Relaxed structures: Pbam PbZrO3(001) on P-4m2 InGaP2(100) [zincblende (110)]

1 cell of PbZrO3(001) on 3 of InGaP2(100), with [100] along [001]; the film is strained by +1.3% and −2.9% in the plane and +0.6% along its normal. The learned potential PET-MAD placed the film on the substrate, for up to three pairs of terminations. DFT then relaxed up to 6 Å on each side of the interface, with the rest of the substrate held and the rest of the film rigid, and the same atoms of each slab alone.

The interface (18 Ga, 18 In, 72 O, 36 P, 24 Pb and 24 Zr atoms), relaxed in r2SCAN+rVV10:
192
Lattice="0 5.7092 0 -11.954 0 0 0 0 60.48" pbc="T T F"
P -7.974 1.449 6.554
P -3.989 1.449 6.554
P -0.005 1.449 6.554
Ga -9.965 2.497 7.248
Ga -5.981 2.497 7.248
Ga -1.996 2.497 7.248
In -11.952 0.016 8.691
In -7.968 0.016 8.691
In -3.983 0.016 8.691
P -9.962 4.179 8.866
P -5.977 4.179 8.866
P -1.992 4.179 8.866
P -11.952 1.523 10.775
P -7.968 1.523 10.775
P -3.983 1.523 10.775
Ga -9.959 2.837 10.839
Ga -5.975 2.837 10.839
Ga -1.99 2.837 10.839
In -7.969 0 12.798
In -3.985 0 12.798
In 0 0 12.798
P -9.962 4.161 12.798
P -5.977 4.161 12.798
P -1.992 4.161 12.798
P -7.969 1.548 14.79
P -3.985 1.548 14.79
P 0 1.548 14.79
Ga -9.962 2.855 14.79
Ga -5.977 2.855 14.79
Ga -1.992 2.855 14.79
In -7.969 0 16.782
In -3.985 0 16.782
In 0 0 16.782
P -9.962 4.161 16.782
P -5.977 4.161 16.782
P -1.992 4.161 16.782
P -7.969 1.548 18.775
P -3.985 1.548 18.775
P 0 1.548 18.775
Ga -9.962 2.855 18.775
Ga -5.977 2.855 18.775
Ga -1.992 2.855 18.775
In -7.969 0 20.767
In -3.985 0 20.767
In 0 0 20.767
P -9.962 4.161 20.767
P -5.977 4.161 20.767
P -1.992 4.161 20.767
P -7.969 1.548 22.759
P -3.985 1.548 22.759
P 0 1.548 22.759
Ga -9.962 2.855 22.759
Ga -5.977 2.855 22.759
Ga -1.992 2.855 22.759
P -9.927 4.16 24.727
P -2.013 4.194 24.687
In -11.934 5.675 24.722
In -4.032 0.006 24.753
In -7.948 0.054 24.828
P -5.997 4.143 24.782
Ga -1.976 2.874 26.622
P -0.028 1.538 26.687
P -3.978 1.592 26.736
Ga -9.988 2.832 26.69
P -7.957 1.592 26.888
Ga -5.964 2.939 26.861
In -3.753 5.607 28.543
In -0.145 5.569 28.534
P -10.084 4.065 28.643
P -1.963 3.856 28.708
In -8.086 5.543 28.745
P -5.933 4.196 28.892
O -3.228 0.617 30.638
O -8.817 0.594 30.707
O -0.107 0.609 30.651
Zr -1.665 2.042 31.143
Zr -10.506 4.903 31.222
Zr -7.594 2.111 31.448
Zr -4.603 4.837 31.422
O -0.081 3.472 31.54
O -3.107 3.434 31.568
O -9.034 3.52 31.584
O -6.049 0.643 31.737
O -6.076 3.471 31.987
O -1.627 1.673 33.141
Pb -10.698 2.195 33.225
Pb -1.574 4.766 33.212
O -10.479 5.266 33.21
O -8.025 1.765 33.339
Pb -4.65 1.951 33.306
Pb -7.519 5.004 33.318
O -4.12 5.183 33.342
O -0.088 3.455 34.88
O -6.078 0.621 34.981
O -6.078 3.475 35.106
Zr -1.576 2.002 35.318
Zr -10.581 4.945 35.327
O -0.121 0.603 35.38
Zr -7.582 2.062 35.364
Zr -4.582 4.89 35.358
O -9.223 3.309 35.501
O -2.914 3.655 35.475
O -8.959 0.445 35.7
O -3.199 0.802 35.692
O -7.205 1.778 37.394
Pb -4.526 1.839 37.393
Pb -10.537 2.243 37.398
O -1.228 2.337 37.394
O -10.935 4.611 37.394
Pb -1.612 4.702 37.392
Pb -7.627 5.116 37.398
O -4.964 5.177 37.394
O -8.915 0.423 39.18
O -3.251 0.822 39.181
O -9.227 3.274 39.189
O -2.936 3.676 39.187
Zr -1.604 2.01 39.461
Zr -7.572 2.092 39.461
Zr -10.557 4.94 39.461
Zr -4.589 4.858 39.46
O -0.105 0.619 39.631
O -6.08 3.474 39.654
O -6.084 0.619 39.871
O -0.106 3.476 39.87
Pb -4.613 1.8 41.513
O -7.973 1.904 41.516
O -1.975 2.157 41.516
Pb -10.616 2.281 41.52
Pb -1.534 4.671 41.515
O -10.192 4.792 41.516
O -4.194 5.048 41.516
Pb -7.54 5.152 41.52
O -6.08 0.624 43.161
O -0.109 3.48 43.162
O -0.101 0.623 43.401
O -6.085 3.479 43.378
Zr -1.603 2.01 43.572
Zr -7.572 2.093 43.572
Zr -10.557 4.94 43.572
Zr -4.59 4.859 43.572
O -9.231 3.269 43.84
O -2.941 3.672 43.846
O -8.912 0.42 43.852
O -3.245 0.816 43.853
O -7.205 1.778 45.638
Pb -4.526 1.839 45.636
Pb -10.537 2.243 45.641
O -1.228 2.337 45.637
O -10.935 4.611 45.637
Pb -1.612 4.702 45.635
Pb -7.627 5.116 45.641
O -4.964 5.177 45.638
O -8.915 0.423 47.423
O -3.251 0.822 47.424
O -9.227 3.274 47.432
O -2.936 3.676 47.431
Zr -1.604 2.01 47.704
Zr -7.572 2.092 47.704
Zr -10.557 4.94 47.704
Zr -4.589 4.858 47.703
O -0.105 0.619 47.874
O -6.08 3.474 47.897
O -6.084 0.619 48.115
O -0.106 3.476 48.113
Pb -4.643 1.811 49.743
Pb -1.534 4.675 49.743
O -7.967 1.929 49.76
O -1.984 2.154 49.76
Pb -10.618 2.285 49.751
O -10.179 4.789 49.76
O -4.197 5.024 49.76
Pb -7.516 5.139 49.756
O -6.076 0.63 51.264
O -0.111 3.482 51.266
O -0.1 0.624 51.781
Zr -1.623 2.044 51.829
Zr -7.599 2.055 51.829
O -6.094 3.488 51.775
Zr -10.541 4.91 51.829
Zr -4.565 4.897 51.828
O -8.776 0.246 52.12
O -3.375 0.983 52.128
O -9.365 3.1 52.114
O -2.812 3.837 52.12
O -7.04 1.661 53.802
O -1.059 2.441 53.802
O -11.092 4.514 53.802
O -5.124 5.291 53.803
Pb -4.745 1.778 53.939
Pb -10.722 2.313 53.935
Pb -1.435 4.642 53.927
Pb -7.418 5.167 53.938

The strained slab of Pbam PbZrO3(001) alone (72 O, 24 Pb and 24 Zr atoms), relaxed in r2SCAN+rVV10:
120
Lattice="0 5.7092 0 -11.954 0 0 0 0 36" pbc="T T F"
O -8.955 0.546 6.513
O -3.204 0.696 6.504
O -9.177 3.397 6.521
O -2.967 3.557 6.547
O -0.107 0.606 6.933
Zr -1.714 1.983 6.878
Zr -7.689 2.102 6.886
O -6.073 3.472 6.938
Zr -4.469 4.849 6.887
Zr -10.435 4.956 6.878
O -6.078 0.62 7.168
O -0.097 3.466 7.153
Pb -4.767 1.915 8.707
Pb -10.742 2.183 8.696
Pb -1.414 4.766 8.673
Pb -7.385 5.038 8.719
O -7.944 2.036 8.827
O -1.955 2.032 8.822
O -10.196 4.891 8.823
O -4.214 4.924 8.828
O -6.076 0.624 10.414
O -0.101 3.472 10.411
O -0.099 0.619 10.708
O -6.082 3.48 10.67
Zr -1.604 2.021 10.896
Zr -7.584 2.079 10.905
Zr -10.55 4.924 10.897
Zr -4.569 4.873 10.906
O -8.932 0.445 11.197
O -3.219 0.789 11.207
O -9.204 3.298 11.2
O -2.958 3.642 11.197
O -7.203 1.777 12.944
Pb -4.524 1.838 12.942
Pb -10.535 2.242 12.948
O -1.227 2.336 12.944
O -10.933 4.611 12.944
Pb -1.61 4.701 12.942
Pb -7.625 5.116 12.947
O -4.962 5.176 12.944
O -8.913 0.423 14.729
O -3.249 0.821 14.73
O -9.226 3.274 14.739
O -2.934 3.675 14.737
Zr -1.602 2.01 15.01
Zr -7.571 2.092 15.011
Zr -10.556 4.939 15.01
Zr -4.587 4.858 15.01
O -0.103 0.618 15.18
O -6.078 3.474 15.203
O -6.082 0.619 15.421
O -0.104 3.475 15.419
Pb -4.612 1.799 17.062
O -7.971 1.903 17.066
O -1.973 2.157 17.066
Pb -10.614 2.281 17.07
Pb -1.532 4.67 17.065
O -10.19 4.791 17.066
O -4.192 5.048 17.065
Pb -7.538 5.151 17.069
O -6.079 0.623 18.711
O -0.107 3.479 18.712
O -6.083 3.479 18.927
O -0.099 0.622 18.95
Zr -1.601 2.009 19.122
Zr -7.57 2.092 19.122
Zr -10.555 4.939 19.122
Zr -4.588 4.858 19.122
O -8.91 0.42 19.401
O -3.244 0.815 19.403
O -9.229 3.269 19.39
O -2.939 3.671 19.395
O -7.203 1.777 21.187
Pb -4.524 1.838 21.186
Pb -10.535 2.242 21.191
O -1.227 2.336 21.187
O -10.933 4.611 21.187
Pb -1.61 4.701 21.185
Pb -7.625 5.116 21.191
O -4.962 5.176 21.187
O -8.913 0.423 22.973
O -3.249 0.821 22.974
O -9.226 3.274 22.982
O -2.934 3.675 22.98
Zr -1.602 2.01 23.253
Zr -7.571 2.092 23.254
Zr -10.556 4.939 23.253
Zr -4.587 4.858 23.253
O -0.103 0.618 23.424
O -6.078 3.474 23.447
O -6.082 0.619 23.664
O -0.104 3.475 23.663
Pb -4.641 1.81 25.292
O -7.965 1.928 25.31
O -1.983 2.153 25.309
Pb -10.616 2.284 25.301
Pb -1.533 4.674 25.292
O -10.177 4.789 25.309
O -4.195 5.024 25.309
Pb -7.514 5.138 25.305
O -6.074 0.629 26.814
O -0.109 3.482 26.816
O -0.098 0.623 27.33
O -6.093 3.487 27.324
Zr -1.621 2.044 27.379
Zr -7.597 2.055 27.379
Zr -10.539 4.91 27.379
Zr -4.563 4.897 27.378
O -8.774 0.246 27.67
O -3.373 0.982 27.678
O -9.363 3.099 27.663
O -2.81 3.837 27.67
O -7.039 1.66 29.352
O -1.057 2.441 29.352
O -11.09 4.513 29.352
O -5.122 5.29 29.353
Pb -4.743 1.777 29.489
Pb -10.72 2.312 29.484
Pb -1.433 4.641 29.476
Pb -7.416 5.167 29.488

The interface (18 Ga, 18 In, 72 O, 36 P, 24 Pb and 24 Zr atoms), relaxed in r2SCAN+rVV10:
192
Lattice="0 5.7092 0 -11.954 0 0 0 0 60.48" pbc="T T F"
P -7.974 1.449 6.573
P -3.989 1.449 6.573
P -0.005 1.449 6.573
Ga -9.965 2.497 7.267
Ga -5.981 2.497 7.267
Ga -1.996 2.497 7.267
In -11.952 0.016 8.71
In -7.968 0.016 8.71
In -3.983 0.016 8.71
P -9.962 4.179 8.885
P -5.977 4.179 8.885
P -1.992 4.179 8.885
P -11.952 1.523 10.794
P -7.968 1.523 10.794
P -3.983 1.523 10.794
Ga -9.959 2.837 10.858
Ga -5.975 2.837 10.858
Ga -1.99 2.837 10.858
In -7.969 0 12.817
In -3.985 0 12.817
In 0 0 12.817
P -9.962 4.161 12.817
P -5.977 4.161 12.817
P -1.992 4.161 12.817
P -7.969 1.548 14.809
P -3.985 1.548 14.809
P 0 1.548 14.809
Ga -9.962 2.855 14.809
Ga -5.977 2.855 14.809
Ga -1.992 2.855 14.809
In -7.969 0 16.802
In -3.985 0 16.802
In 0 0 16.802
P -9.962 4.161 16.802
P -5.977 4.161 16.802
P -1.992 4.161 16.802
P -7.969 1.548 18.794
P -3.985 1.548 18.794
P 0 1.548 18.794
Ga -9.962 2.855 18.794
Ga -5.977 2.855 18.794
Ga -1.992 2.855 18.794
In -7.969 0 20.786
In -3.985 0 20.786
In 0 0 20.786
P -9.962 4.161 20.786
P -5.977 4.161 20.786
P -1.992 4.161 20.786
P -7.969 1.548 22.778
P -3.985 1.548 22.778
P 0 1.548 22.778
Ga -9.962 2.855 22.778
Ga -5.977 2.855 22.778
Ga -1.992 2.855 22.778
P -9.926 4.16 24.746
P -2.013 4.194 24.707
In -11.934 5.674 24.741
In -4.032 0.006 24.771
In -7.948 0.055 24.847
P -5.998 4.143 24.801
Ga -1.975 2.869 26.64
P -0.025 1.538 26.706
Ga -9.986 2.833 26.711
P -3.982 1.593 26.753
P -7.957 1.592 26.909
Ga -5.968 2.944 26.882
In -3.763 5.595 28.545
In -0.147 5.574 28.555
P -1.962 3.858 28.722
P -10.084 4.071 28.661
In -8.086 5.548 28.772
P -5.94 4.187 28.923
O -3.207 0.602 30.636
O -8.821 0.623 30.735
O -0.094 0.602 30.674
Zr -1.661 2.076 31.157
Zr -10.514 4.902 31.233
Zr -4.552 4.873 31.446
Zr -7.564 2.112 31.457
O -0.053 3.439 31.519
O -3.158 3.377 31.577
O -8.969 3.576 31.577
O -6.034 0.663 31.756
O -6.064 3.514 32.012
Pb -10.699 2.176 33.147
O -1.59 1.632 33.153
O -10.496 5.193 33.24
Pb -4.636 2.014 33.327
Pb -7.508 4.925 33.28
O -7.996 1.864 33.363
Pb -1.552 4.904 33.374
O -4.072 5.226 33.364
O -11.82 3.228 35.02
O -6.11 3.544 35.041
O -6.005 0.689 35.124
O -0.352 0.313 35.288
Zr -7.573 2.005 35.399
Zr -1.529 2.039 35.359
O -2.958 3.523 35.396
Zr -4.575 4.876 35.38
Zr -10.549 4.968 35.38
O -9.103 0.647 35.697
O -3.072 0.649 35.775
O -9.051 3.502 35.776
Pb -4.5 1.844 37.42
O -1.204 1.965 37.421
O -7.161 2.221 37.421
Pb -10.507 2.325 37.425
Pb -7.58 4.682 37.418
O -10.94 4.786 37.421
O -4.941 5.04 37.421
Pb -1.629 5.164 37.425
O -3.076 0.653 39.067
O -9.047 3.506 39.066
O -9.052 0.652 39.283
O -3.068 3.505 39.306
Zr -7.556 2.032 39.477
Zr -1.57 2.113 39.477
Zr -4.57 4.892 39.477
Zr -10.539 4.975 39.477
O -0.244 0.443 39.745
O -5.907 0.845 39.751
O -11.879 3.303 39.757
O -6.212 3.698 39.758
O -1.948 1.784 41.542
Pb -4.578 1.875 41.541
Pb -10.594 2.29 41.546
O -7.931 2.35 41.543
O -10.172 4.66 41.543
Pb -7.493 4.721 41.541
Pb -1.55 5.125 41.546
O -4.195 5.219 41.542
O -0.24 0.447 43.337
O -5.903 0.849 43.336
O -11.881 3.306 43.328
O -6.218 3.704 43.329
Zr -7.556 2.032 43.608
Zr -1.57 2.113 43.609
Zr -4.571 4.893 43.609
Zr -10.539 4.975 43.609
O -9.047 0.647 43.802
O -3.072 3.501 43.779
O -3.072 0.649 44.018
O -9.051 3.502 44.02
Pb -4.5 1.844 45.664
O -1.204 1.965 45.664
O -7.161 2.221 45.664
Pb -10.507 2.325 45.668
Pb -7.58 4.682 45.661
O -10.94 4.786 45.665
O -4.941 5.04 45.664
Pb -1.629 5.164 45.668
O -3.076 0.653 47.31
O -9.047 3.506 47.309
O -9.052 0.652 47.526
O -3.068 3.505 47.549
Zr -7.556 2.032 47.72
Zr -1.57 2.113 47.72
Zr -4.57 4.892 47.72
Zr -10.539 4.975 47.721
O -0.244 0.443 47.988
O -5.907 0.845 47.994
O -11.879 3.303 48
O -6.212 3.698 48.002
O -1.915 1.767 49.788
Pb -4.594 1.89 49.769
Pb -10.572 2.268 49.773
O -7.904 2.379 49.784
O -10.203 4.63 49.788
Pb -7.515 4.739 49.77
Pb -1.545 5.116 49.771
O -4.217 5.238 49.786
O -0.349 0.27 51.63
O -5.793 1.017 51.626
O -11.755 3.119 51.646
O -6.307 3.861 51.6
Zr -7.585 2.063 51.87
Zr -1.612 2.087 51.874
Zr -4.528 4.91 51.868
Zr -10.502 4.954 51.874
O -9.058 0.668 52.033
O -3.072 3.495 52.024
O -3.067 0.643 52.277
O -9.025 3.526 52.273
O -6.989 2.311 53.848
O -5.131 5.151 53.845
Pb -4.771 1.696 53.901
O -1.023 1.843 53.853
Pb -10.756 2.453 53.89
Pb -7.348 4.552 53.922
O -11.091 4.708 53.852
Pb -1.358 5.304 53.909

The strained slab of Pbam PbZrO3(001) alone (72 O, 24 Pb and 24 Zr atoms), relaxed in r2SCAN+rVV10:
120
Lattice="0 5.7092 0 -11.954 0 0 0 0 38.4" pbc="T T F"
O -3.074 0.645 7.667
O -9.055 3.491 7.675
O -9.039 0.635 7.894
O -3.069 3.498 7.897
Zr -1.696 2.038 8.161
Zr -7.675 2.101 8.165
Zr -10.421 4.899 8.164
Zr -4.441 4.954 8.162
O -0.113 0.552 8.345
O -6.028 0.732 8.359
O -0.052 3.407 8.355
O -6.09 3.588 8.351
Pb -4.753 2.018 9.976
Pb -10.727 2.133 9.981
Pb -7.364 4.877 9.976
Pb -1.385 4.975 9.977
O -1.963 1.891 10.097
O -7.942 2.244 10.101
O -10.159 4.75 10.101
O -4.173 5.101 10.098
O -0.184 0.506 11.83
O -5.964 0.774 11.82
O -11.936 3.361 11.815
O -6.157 3.632 11.818
Zr -7.565 2.036 12.174
Zr -1.585 2.104 12.168
Zr -4.554 4.891 12.169
Zr -10.529 4.963 12.176
O -9.047 0.643 12.413
O -3.07 3.498 12.41
O -3.072 0.645 12.57
O -9.051 3.497 12.572
Pb -4.5 1.84 14.216
O -1.204 1.96 14.216
O -7.161 2.217 14.216
Pb -10.507 2.321 14.22
Pb -7.58 4.678 14.213
O -10.94 4.782 14.217
O -4.941 5.035 14.216
Pb -1.629 5.159 14.22
O -3.076 0.649 15.863
O -9.047 3.502 15.861
O -9.051 0.648 16.078
O -3.067 3.501 16.101
Zr -7.556 2.028 16.272
Zr -1.569 2.109 16.272
Zr -4.569 4.888 16.272
Zr -10.538 4.971 16.273
O -0.244 0.438 16.54
O -5.907 0.841 16.546
O -11.879 3.298 16.552
O -6.212 3.694 16.554
O -1.947 1.78 18.338
Pb -4.578 1.871 18.336
Pb -10.594 2.285 18.341
O -7.93 2.346 18.338
O -10.172 4.656 18.338
Pb -7.493 4.717 18.336
Pb -1.55 5.121 18.342
O -4.195 5.215 18.338
O -0.24 0.443 20.133
O -5.903 0.845 20.131
O -11.881 3.301 20.123
O -6.218 3.7 20.124
Zr -7.555 2.027 20.404
Zr -1.57 2.109 20.404
Zr -4.57 4.889 20.404
Zr -10.539 4.971 20.405
O -9.047 0.643 20.598
O -3.072 3.497 20.574
O -3.072 0.645 20.813
O -9.051 3.497 20.815
Pb -4.5 1.84 22.459
O -1.204 1.96 22.46
O -7.161 2.217 22.459
Pb -10.507 2.321 22.463
Pb -7.58 4.678 22.457
O -10.94 4.782 22.46
O -4.941 5.035 22.459
Pb -1.629 5.159 22.464
O -3.076 0.649 24.106
O -9.047 3.502 24.105
O -9.051 0.648 24.321
O -3.067 3.501 24.344
Zr -7.556 2.028 24.516
Zr -1.569 2.109 24.516
Zr -4.569 4.888 24.516
Zr -10.538 4.971 24.516
O -0.244 0.438 24.784
O -5.907 0.841 24.789
O -11.879 3.298 24.795
O -6.212 3.694 24.797
O -1.915 1.763 26.584
Pb -4.594 1.885 26.564
Pb -10.572 2.264 26.569
O -7.904 2.375 26.579
O -10.203 4.625 26.583
Pb -7.515 4.735 26.566
Pb -1.545 5.112 26.566
O -4.216 5.234 26.581
O -0.349 0.265 28.425
O -5.793 1.012 28.421
O -11.754 3.115 28.441
O -6.307 3.857 28.396
Zr -7.585 2.059 28.665
Zr -1.612 2.083 28.669
Zr -10.502 4.95 28.669
Zr -4.528 4.905 28.663
O -9.057 0.663 28.828
O -3.072 3.491 28.82
O -3.066 0.638 29.073
O -9.024 3.521 29.069
O -1.023 1.839 30.649
O -6.989 2.306 30.643
O -11.09 4.704 30.648
O -5.131 5.147 30.64
Pb -4.771 1.691 30.697
Pb -10.755 2.449 30.685
Pb -7.348 4.548 30.718
Pb -1.358 5.3 30.704

The interface (18 Ga, 18 In, 72 O, 36 P, 24 Pb and 24 Zr atoms), relaxed in r2SCAN+rVV10:
192
Lattice="0 5.7092 0 -11.954 0 0 0 0 60.48" pbc="T T F"
P -9.967 3.951 6.649
P -5.983 3.951 6.649
P -1.998 3.951 6.649
In -7.976 5.305 7.215
In -3.991 5.305 7.215
In -0.006 5.305 7.215
P -7.969 1.534 8.788
P -3.984 1.534 8.788
P 0.001 1.534 8.788
Ga -9.96 2.845 8.759
Ga -5.975 2.845 8.759
Ga -1.99 2.845 8.759
P -9.962 4.134 10.788
P -5.978 4.134 10.788
P -1.993 4.134 10.788
In -7.968 5.697 10.82
In -3.984 5.697 10.82
In 0.001 5.697 10.82
P -7.969 1.548 12.789
P -3.985 1.548 12.789
P 0 1.548 12.789
Ga -9.962 2.855 12.789
Ga -5.977 2.855 12.789
Ga -1.992 2.855 12.789
In -7.969 0 14.781
In -3.985 0 14.781
In 0 0 14.781
P -9.962 4.161 14.781
P -5.977 4.161 14.781
P -1.992 4.161 14.781
P -7.969 1.548 16.774
P -3.985 1.548 16.774
P 0 1.548 16.774
Ga -9.962 2.855 16.774
Ga -5.977 2.855 16.774
Ga -1.992 2.855 16.774
In -7.969 0 18.766
In -3.985 0 18.766
In 0 0 18.766
P -9.962 4.161 18.766
P -5.977 4.161 18.766
P -1.992 4.161 18.766
P -7.969 1.548 20.758
P -3.985 1.548 20.758
P 0 1.548 20.758
Ga -9.962 2.855 20.758
Ga -5.977 2.855 20.758
Ga -1.992 2.855 20.758
In -7.969 0 22.751
In -3.985 0 22.751
In 0 0 22.751
P -9.962 4.161 22.751
P -5.977 4.161 22.751
P -1.992 4.161 22.751
P -0.018 1.589 24.693
Ga -9.944 2.827 24.713
Ga -2.032 2.857 24.734
P -7.955 1.535 24.757
P -3.984 1.514 24.798
Ga -5.957 2.862 24.754
In -0.002 0.01 26.623
P -10.013 4.15 26.67
P -5.95 4.209 26.725
P -1.98 4.167 26.728
In -8.003 5.654 26.743
In -3.958 0.058 26.905
Ga -10.104 2.745 28.549
Ga -1.735 2.742 28.58
P -8.058 1.541 28.659
Ga -6.093 2.858 28.663
P -11.897 1.223 28.783
P -3.985 1.628 28.92
O -6.464 3.875 30.183
O -10.17 3.5 30.422
O -1.336 3.584 30.394
Zr -11.783 4.977 31.015
Zr -8.796 1.973 31.159
Zr -2.744 2.15 31.322
Zr -5.606 5.212 31.33
O -10.132 0.589 31.463
O -1.237 0.678 31.502
O -7.065 0.921 31.532
O -4.063 3.705 31.727
O -4.125 0.809 32.013
O -11.732 4.587 33.032
O -8.586 2.588 33.116
Pb -11.76 2.022 33.182
Pb -5.689 2.309 33.226
O -6.159 4.738 33.226
O -2.167 2.487 33.274
Pb -8.715 5.044 33.291
Pb -2.712 4.963 33.258
O -10.189 0.756 34.836
O -4.157 3.634 34.919
O -4.222 0.774 35.056
Zr -8.706 2.187 35.235
Zr -11.639 4.978 35.228
Zr -2.71 2.166 35.268
O -10.1 3.664 35.274
Zr -5.679 5.032 35.262
O -7.366 0.537 35.38
O -1.029 0.916 35.368
O -7.055 3.395 35.585
O -1.27 3.749 35.641
O -9.051 1.872 37.306
Pb -11.682 1.963 37.305
Pb -5.743 2.377 37.31
O -3.08 2.438 37.307
O -5.321 4.748 37.307
Pb -2.643 4.809 37.305
Pb -8.653 5.213 37.311
O -11.299 5.307 37.306
O -7.344 0.535 39.101
O -1.053 0.937 39.1
O -7.031 3.393 39.092
O -1.368 3.792 39.093
Zr -2.705 2.119 39.372
Zr -8.674 2.201 39.373
Zr -11.674 4.981 39.373
Zr -5.689 5.062 39.373
O -10.175 3.589 39.543
O -4.196 0.735 39.566
O -10.176 0.736 39.782
O -4.2 3.589 39.784
Pb -11.604 1.931 41.428
O -8.308 2.052 41.429
O -2.31 2.309 41.428
Pb -5.656 2.413 41.432
Pb -2.73 4.77 41.425
O -6.09 4.874 41.429
O -0.091 5.127 41.428
Pb -8.732 5.251 41.432
O -10.18 0.741 43.075
O -4.197 3.594 43.073
O -4.201 0.74 43.29
O -10.171 3.593 43.313
Zr -2.706 2.119 43.484
Zr -8.673 2.201 43.484
Zr -11.673 4.98 43.484
Zr -5.688 5.063 43.485
O -7.348 0.53 43.752
O -1.057 0.933 43.758
O -7.028 3.39 43.764
O -1.362 3.786 43.766
O -9.051 1.872 45.55
Pb -11.682 1.963 45.548
Pb -2.643 4.809 45.548
O -11.299 5.307 45.55
Pb -5.743 2.377 45.553
O -3.08 2.438 45.55
O -5.321 4.748 45.55
Pb -8.653 5.213 45.554
O -7.344 0.535 47.345
O -1.053 0.937 47.343
O -7.031 3.393 47.335
O -1.368 3.792 47.336
Zr -2.705 2.119 47.616
Zr -8.674 2.201 47.616
Zr -11.674 4.981 47.616
Zr -5.689 5.062 47.617
O -4.196 0.735 47.809
O -10.175 3.589 47.786
O -10.176 0.736 48.025
O -4.2 3.589 48.027
Pb -11.605 1.935 49.655
O -8.295 2.05 49.672
O -2.314 2.285 49.672
Pb -5.632 2.399 49.668
Pb -2.759 4.781 49.655
O -6.083 4.899 49.673
O -0.101 5.124 49.672
Pb -8.734 5.255 49.664
O -10.181 0.743 51.178
O -4.192 3.6 51.176
O -4.211 0.749 51.687
Zr -8.657 2.171 51.742
Zr -2.681 2.158 51.74
O -10.17 3.594 51.693
Zr -11.693 5.014 51.742
Zr -5.715 5.025 51.742
O -7.481 0.361 52.026
O -0.928 1.098 52.033
O -6.893 3.216 52.032
O -1.492 3.953 52.041
O -9.209 1.775 53.714
O -3.24 2.552 53.716
O -5.157 4.631 53.714
O -11.129 5.411 53.714
Pb -11.505 1.903 53.839
Pb -8.839 5.283 53.847
Pb -5.534 2.428 53.85
Pb -2.861 4.748 53.851
